Relaxed crystal structures

Cd2PtO4 (Pbam), relaxed in r2SCAN:
{"group": "Pbam", "cell": {"a": 5.561, "b": 9.782, "c": 3.152}, "sites": [["Cd", "4g", 0.0583, 0.3216, 0], ["Pt", "2b", 0, 0, 0.5], ["O", "4g", 0.2233, 0.0374, 0], ["O", "4h", 0.1389, 0.8094, 0.5]]}

K2PbCl4 (Pbam), relaxed in r2SCAN:
{"group": "Pbam", "cell": {"a": 7.796, "b": 12.745, "c": 4.44}, "sites": [["K", "4g", 0.0825, 0.3161, 0], ["Pb", "2b", 0, 0, 0.5], ["Cl", "4g", 0.2354, 0.0475, 0], ["Cl", "4h", 0.1383, 0.7922, 0.5]]}

Pb3O4 (Pbam), relaxed in r2SCAN:
{"group": "Pbam", "cell": {"a": 6.951, "b": 9.947, "c": 3.449}, "sites": [["Pb", "2a", 0, 0, 0], ["Pb", "4h", 0.0069, 0.3099, 0.5], ["O", "4g", 0.1494, 0.1907, 0], ["O", "4h", 0.1561, 0.9078, 0.5]]}

MgIn2Cl4 (Pbam), relaxed in r2SCAN:
{"group": "Pbam", "cell": {"a": 8.736, "b": 11.451, "c": 3.787}, "sites": [["Mg", "2a", 0, 0, 0], ["In", "4h", 0.0527, 0.3235, 0.5], ["Cl", "4g", 0.1439, 0.8135, 0], ["Cl", "4h", 0.1642, 0.0803, 0.5]]}

CaIn2Cl4 (Pbam), relaxed in r2SCAN:
{"group": "Pbam", "cell": {"a": 8.572, "b": 12.197, "c": 4.141}, "sites": [["Ca", "2a", 0, 0, 0], ["In", "4h", 0.0598, 0.312, 0.5], ["Cl", "4g", 0.1434, 0.8016, 0], ["Cl", "4h", 0.1779, 0.081, 0.5]]}
